Relaxed point defects in TiRu (Pm-3m)

Each is one defect in a periodic cell, named by the atoms that it adds and removes. Nearby atoms may have rearranged, and its site needn't be the most stable one. Unless it was free, the lattice is the bulk crystal's, which may come from another functional.

One Ti vacancy (Ru32Ti31), relaxed in r2SCAN:
63
Lattice="6.1326 -6.1326 -6.1326 6.1326 6.1326 -6.1326 6.1326 6.1326 6.1326" pbc="T T T"
Ti 9.209 0 -9.209
Ru 7.663 -1.529 -7.663
Ru 7.663 1.529 -7.663
Ru 10.735 1.53 -7.661
Ti 6.133 -3.166 -6.133
Ti 6.133 0 -6.133
Ti 9.199 0 -6.133
Ti 9.189 3.076 -6.133
Ti 12.265 3.066 -6.133
Ti 6.133 3.166 -6.133
Ru 4.582 -4.582 -4.582
Ru 4.602 -1.529 -4.602
Ru 7.663 -1.529 -4.602
Ru 4.602 1.529 -4.602
Ru 7.663 1.529 -4.602
Ru 10.735 1.53 -4.604
Ru 4.582 4.582 -4.582
Ru 7.683 4.582 -4.582
Ru 10.737 4.602 -4.602
Ru 13.794 4.602 -4.602
Ti 6.133 6.133 -3.166
Ti 3.066 -3.066 -3.066
Ti 6.133 -3.076 -3.076
Ti 3.056 0 -3.056
Ti 6.133 0 -3.066
Ti 9.209 0 -3.056
Ti 3.066 3.066 -3.066
Ti 6.133 3.076 -3.076
Ti 9.199 3.066 -3.066
Ti 12.265 3.056 -3.056
Ti 9.189 6.133 -3.076
Ti 12.265 6.133 -3.066
Ru 1.55 -1.55 -1.55
Ru 1.55 1.55 -1.55
Ru 10.715 1.55 -1.55
Ru 4.604 -1.53 -1.53
Ru 7.661 -1.53 -1.53
Ru 4.604 1.53 -1.53
Ru 7.661 1.53 -1.53
Ru 4.602 4.602 -1.529
Ru 7.663 4.602 -1.529
Ru 10.735 4.604 -1.53
Ru 7.663 7.663 -1.529
Ru 10.735 7.661 -1.53
Ti 2.967 0 0
Ti 6.133 0 0
Ti 9.298 0 0
Ti 3.056 3.056 0
Ti 6.133 3.066 0
Ti 9.209 3.056 0
Ti 6.133 6.133 0
Ti 9.199 6.133 0
Ti 9.209 9.209 0
Ru 4.604 1.53 1.53
Ru 7.661 1.53 1.53
Ru 4.602 4.602 1.529
Ru 7.663 4.602 1.529
Ru 7.663 7.663 1.529
Ru 1.55 1.55 1.55
Ti 3.066 3.066 3.066
Ti 6.133 3.076 3.076
Ti 6.133 6.133 3.166
Ru 4.582 4.582 4.582

One Ru vacancy (Ru31Ti32), relaxed in r2SCAN:
63
Lattice="6.1326 -6.1326 -6.1326 6.1326 6.1326 -6.1326 6.1326 6.1326 6.1326" pbc="T T T"
Ti 9.204 -0.002 -9.197
Ru 7.666 -1.536 -7.663
Ru 7.666 1.533 -7.666
Ru 10.734 1.533 -7.668
Ti 6.17 -3.103 -6.096
Ti 9.201 -0.005 -6.135
Ti 9.201 3.071 -6.135
Ti 12.263 3.068 -6.137
Ru 4.602 -1.536 -4.599
Ru 7.666 -1.531 -4.599
Ru 4.599 1.533 -4.599
Ru 7.666 1.533 -4.599
Ru 10.732 1.533 -4.599
Ru 4.602 4.602 -4.599
Ru 7.666 4.597 -4.599
Ru 10.73 4.602 -4.599
Ru 13.798 4.599 -4.599
Ti 3.071 -3.064 -3.064
Ti 6.17 -3.103 -3.103
Ti 3.068 -0.002 -3.062
Ti 6.13 -0.005 -3.064
Ti 9.201 -0.005 -3.064
Ti 3.068 3.068 -3.062
Ti 6.13 3.071 -3.064
Ti 9.201 3.071 -3.064
Ti 12.263 3.068 -3.062
Ti 12.261 6.13 -3.064
Ti 6.17 6.17 -3.103
Ti 9.162 6.17 -3.103
Ru 1.533 -1.531 -1.531
Ru 4.599 -1.533 -1.533
Ru 7.666 -1.536 -1.536
Ru 4.597 1.533 -1.531
Ru 7.666 1.533 -1.533
Ru 10.734 1.533 -1.531
Ru 4.599 4.599 -1.533
Ru 7.666 4.602 -1.536
Ru 10.732 4.599 -1.533
Ru 7.666 7.666 -1.531
Ru 10.73 7.666 -1.536
Ti 0.037 0.037 0.037
Ti 3.029 0.037 0.037
Ti 6.128 -0.002 -0.002
Ti 9.204 -0.002 -0.002
Ti 3.029 3.029 0.037
Ti 6.128 3.068 -0.002
Ti 9.204 3.068 -0.002
Ti 6.13 6.13 -0.005
Ti 9.201 6.13 -0.005
Ti 12.263 6.128 -0.002
Ti 9.201 9.201 -0.005
Ti 12.263 9.204 -0.002
Ru 4.602 1.533 1.533
Ru 7.666 1.533 1.533
Ru 10.73 1.533 1.533
Ru 4.597 4.597 1.533
Ru 7.666 4.599 1.533
Ru 7.666 7.666 1.533
Ti 3.029 3.029 3.029
Ti 6.128 3.068 3.068
Ti 6.13 6.13 3.071
Ru 4.599 4.599 4.599
Ru 7.666 7.666 4.597
